Relaxed surfaces of AlGa3Ni3 (Ia-3d)

Miller indices refer to the conventional cell with roughly a = 11.3 Å. A slab's termination, or an adsorbate's site, needn't be the most stable one. Unless it was free, the lattice is the bulk crystal's, which may come from another functional.

A (110) slab with CO added as an adsorbate (Al8CGa24Ni24O), relaxed in RPBE with the first 28 atoms held:
58
Lattice="10.0179 0 0 -3.3393 9.4449 0 0 0 20.3387" pbc="T T F"
Ga 6.799 2.364 5.601
Ga 4.889 7.081 5.601
Al 9.945 0.012 5.826
Ga 1.79 2.393 5.786
Ni 0.835 4.722 5.843
Al 3.351 4.712 5.769
Al 8.336 4.733 5.769
Ga -0.121 7.051 5.786
Al 1.743 9.433 5.826
Ni 4.341 2.391 5.912
Ni 7.346 7.054 5.912
Ni -0.694 2.402 6.01
Ni 2.364 7.043 6.01
Ni 5.844 4.722 6.058
Ga 3.259 1.237 7.813
Ni 7.513 3.433 7.848
Ni 4.174 6.012 7.848
Ga -1.59 8.208 7.813
Ga 8.268 1.068 7.911
Ni 5.741 1.253 7.911
Ga 0.08 3.655 7.911
Ga 1.59 5.79 7.911
Ni 5.947 8.192 7.911
Ga 3.419 8.377 7.911
Ni 0.732 1.144 7.974
Ga 4.929 3.598 8.009
Ga 6.759 5.847 8.009
Ni 0.938 8.301 7.974
Ni -0.832 2.491 9.827
Ni 2.486 6.959 9.839
Ni -0.833 9.436 9.764
Al 6.672 2.367 9.947
Ga 3.433 4.661 9.876
Ga 8.269 4.789 9.913
Al 5.002 7.08 9.936
Ni 4.139 2.229 9.97
Al 1.654 2.333 10.011
Ni -2.45 7.205 10.027
Ga 9.917 0.091 10.072
Ni 0.79 4.738 10.061
Al 0.012 7.112 10.058
Ga 1.725 9.351 10.124
Ni 5.858 1.303 11.949
Ni 7.616 3.425 11.922
Ni 2.605 3.576 11.869
Ni 4.117 5.98 11.937
Ni 5.819 8.143 11.93
Ga 8.349 1.078 12.105
Ni -0.897 5.803 12.068
Ga 6.601 5.8 12.065
Ga 1.695 5.888 12.126
Ga 3.327 8.336 12.096
Ga -1.702 8.534 12.104
Ga 3.263 1.131 12.164
Ga 0.109 3.358 12.169
Ga 5.07 3.622 12.171
C -0.793 6.148 13.811
O -0.732 6.292 14.961

A (110) slab with CO added as an adsorbate (Al8CGa24Ni24O), relaxed in RPBE with the first 28 atoms held:
58
Lattice="10.0179 0 0 -3.3393 9.4449 0 0 0 20.3387" pbc="T T F"
Ga 0.083 3.491 5.631
Ga 1.587 5.954 5.631
Ga 3.194 1.134 5.717
Ga 5.068 3.646 5.691
Ga 6.619 5.799 5.691
Ga -1.525 8.311 5.717
Ga 8.364 1.09 5.786
Ga 3.324 8.355 5.786
Ni 5.856 1.308 5.9
Ni 7.622 3.46 5.906
Ni 4.065 5.985 5.906
Ni 5.832 8.137 5.9
Ni 2.593 3.61 5.974
Ni -0.923 5.835 5.974
Ga 9.938 0.057 7.785
Ni 4.174 2.252 7.82
Ni 0.835 4.722 7.757
Ni -2.504 7.193 7.82
Ga 1.75 9.388 7.785
Al 1.67 2.361 7.883
Al 6.679 2.361 7.883
Ni -0.835 2.47 7.946
Ni 2.504 6.974 7.946
Al 0 7.084 7.883
Al 5.009 7.084 7.883
Ni 2.504 0 8.009
Ga 3.419 4.666 7.981
Ga 8.268 4.779 7.981
Ni 0.722 1.134 9.803
Ga 4.938 3.59 9.821
Ni 0.938 8.312 9.829
Ni 5.737 1.234 9.88
Ga 0.08 3.629 9.9
Ga 1.611 5.792 9.894
Ga 6.753 5.871 9.86
Ni 4.174 6.013 9.93
Ga 8.249 1.097 10.002
Ni 7.494 3.438 9.955
Ni 5.966 8.191 9.968
Ga 3.431 8.371 9.975
Ga 3.215 1.23 10.105
Ga -1.57 8.216 10.099
Ni -0.704 2.449 11.849
Ni 5.829 4.719 11.758
Ni 2.37 7.04 11.823
Ni 4.352 2.383 11.934
Al 9.948 0.114 11.982
Ni 0.819 4.73 11.962
Al 3.335 4.695 12.05
Al 8.332 4.749 12.028
Ga -0.063 7.027 11.997
Al 1.761 9.435 12.018
Ga 1.774 2.423 12.116
Ga 4.837 7.068 12.158
Ni 7.327 7.175 12.198
Ga 6.794 2.381 12.254
C -2.481 7.389 13.951
O -2.351 7.504 15.098
